Relaxed crystal structures

GeNbTe (Immm), relaxed in r2SCAN:
{"group": "Immm", "cell": {"a": 3.605, "b": 5.335, "c": 12.893}, "sites": [["Nb", "4i", 0, 0, 0.3805], ["Ge", "4g", 0, 0.24, 0], ["Te", "4j", 0.5, 0, 0.2075]]}

YBiTe (P4/nmm), relaxed in PBEsol:
{"group": "P4/nmm", "origin": 2, "cell": {"a": 4.332, "c": 9.206}, "sites": [["Bi", "2a", 0.75, 0.25, 0], ["Y", "2c", 0.25, 0.25, 0.2839], ["Te", "2c", 0.25, 0.25, 0.6245]]}
